Relaxed crystal structures

ScInIrO6 (P321), relaxed in r2SCAN:
{"group": "P321", "cell": {"a": 8.8, "c": 4.815}, "sites": [["In", "3e", 0.3692, 0, 0], ["Sc", "3f", 0.7041, 0, 0.5], ["Ir", "1a", 0, 0, 0], ["Ir", "2d", "1/3", "2/3", 0.5029], ["O", "6g", 0.0906, 0.2081, 0.7775], ["O", "6g", 0.4626, 0.8748, 0.7255], ["O", "6g", 0.2328, 0.7756, 0.2793]]}
